Relaxed crystal structures

Ag3Ir3O11 (Pn-3), relaxed in r2SCAN:
{"group": "Pn-3", "origin": 2, "cell": {"a": 9.296}, "sites": [["Ag", "8e", 0.3764, 0.3764, 0.3764], ["Ag", "4b", 0, 0, 0], ["Ir", "12g", 0.4118, 0.75, 0.25], ["O", "12f", 0.618, 0.25, 0.25], ["O", "8e", 0.1341, 0.1341, 0.1341], ["O", "24h", 0.5898, 0.2504, 0.5414]]}

Pb3Ir4O14 (R-3m), relaxed in r2SCAN:
{"group": "R-3m", "cell": {"a": 7.198, "c": 17.446}, "sites": [["Pb", "9e", 0.5, 0, 0], ["Ir", "3a", 0, 0, 0], ["Ir", "9d", 0.5, 0, 0.5], ["O", "18h", 0.8632, 0.1368, 0.0554], ["O", "18h", 0.1266, 0.8734, 0.1961], ["O", "6c", 0, 0, 0.3737]]}

Pb5Ir3O14 (R-3m), relaxed in r2SCAN:
{"group": "R-3m", "cell": {"a": 7.354, "c": 18.392}, "sites": [["Pb", "9e", 0.5, 0, 0], ["Pb", "3b", 0, 0, 0.5], ["Pb", "3a", 0, 0, 0], ["Ir", "9d", 0.5, 0, 0.5], ["O", "18h", 0.85, 0.15, 0.0604], ["O", "18h", 0.1367, 0.8633, 0.184], ["O", "6c", 0, 0, 0.3807]]}

Pb10Ir6O27 (R3m), relaxed in r2SCAN:
{"group": "R3m", "cell": {"a": 7.346, "c": 36.915}, "sites": [["Pb", "9b", 0.4995, 0.5005, 0], ["Pb", "9b", 0.5012, 0.4988, 0.5015], ["Pb", "3a", 0, 0, 0.2481], ["Pb", "3a", 0, 0, 0.7505], ["Pb", "3a", 0, 0, -0.0003], ["Pb", "3a", 0, 0, 0.4996], ["Ir", "9b", 0.4996, 0.5004, 0.2501], ["Ir", "9b", 0.5003, 0.4997, 0.7498], ["O", "9b", 0.1502, 0.8498, 0.0303], ["O", "9b", 0.1494, 0.8506, 0.5301], ["O", "9b", 0.8488, 0.1512, 0.9697], ["O", "9b", 0.852, 0.148, 0.4692], ["O", "9b", 0.8639, 0.1361, 0.0916], ["O", "9b", 0.8657, 0.1343, 0.5912], ["O", "9b", 0.1331, 0.8669, 0.9087], ["O", "9b", 0.1357, 0.8643, 0.4082], ["O", "3a", 0, 0, 0.6905], ["O", "3a", 0, 0, 0.8147], ["O", "3a", 0, 0, 0.3059]]}

Tl5Ir3O14 (R-3m), relaxed in r2SCAN:
{"group": "R-3m", "cell": {"a": 7.221, "c": 18.62}, "sites": [["Tl", "9e", 0.5, 0, 0], ["Tl", "3b", 0, 0, 0.5], ["Tl", "3a", 0, 0, 0], ["Ir", "9d", 0.5, 0, 0.5], ["O", "18h", 0.8376, 0.1624, 0.0585], ["O", "18h", 0.1357, 0.8643, 0.1705], ["O", "6c", 0, 0, 0.3805]]}

Tl2Ir2O7 (Imma), relaxed in r2SCAN:
{"group": "Imma", "cell": {"a": 7.215, "b": 10.131, "c": 7.384}, "sites": [["Tl", "4a", 0, 0, 0], ["Tl", "4c", 0.25, 0.25, 0.25], ["Ir", "4b", 0, 0, 0.5], ["Ir", "4d", 0.25, 0.25, 0.75], ["O", "4e", 0, 0.25, 0.8504], ["O", "8h", 0, 0.0954, 0.2692], ["O", "16j", 0.2096, 0.1167, 0.562]]}

Tl2Ir2O7 (P3121), relaxed in r2SCAN:
{"group": "P3_121", "cell": {"a": 7.233, "c": 17.769}, "sites": [["Tl", "3a", 0.8332, 0, "1/3"], ["Tl", "3b", 0.8298, 0, "5/6"], ["Tl", "6c", 0.6341, 0.1482, 0.9995], ["Ir", "3a", 0.3293, 0, "1/3"], ["Ir", "3b", 0.3295, 0, "5/6"], ["Ir", "6c", 0.5009, 0.3316, 0.166], ["O", "6c", 0.1968, 0.22, 0.1463], ["O", "6c", 0.5528, 0.6078, 0.2036], ["O", "6c", 0.1952, 0.6358, 0.1461], ["O", "6c", 0.9556, 0.3069, 0.0577], ["O", "6c", 0.9496, 0.8004, 0.0505], ["O", "6c", 0.5448, 0.4012, 0.057], ["O", "6c", 0.5368, 0.8014, 0.0595]]}
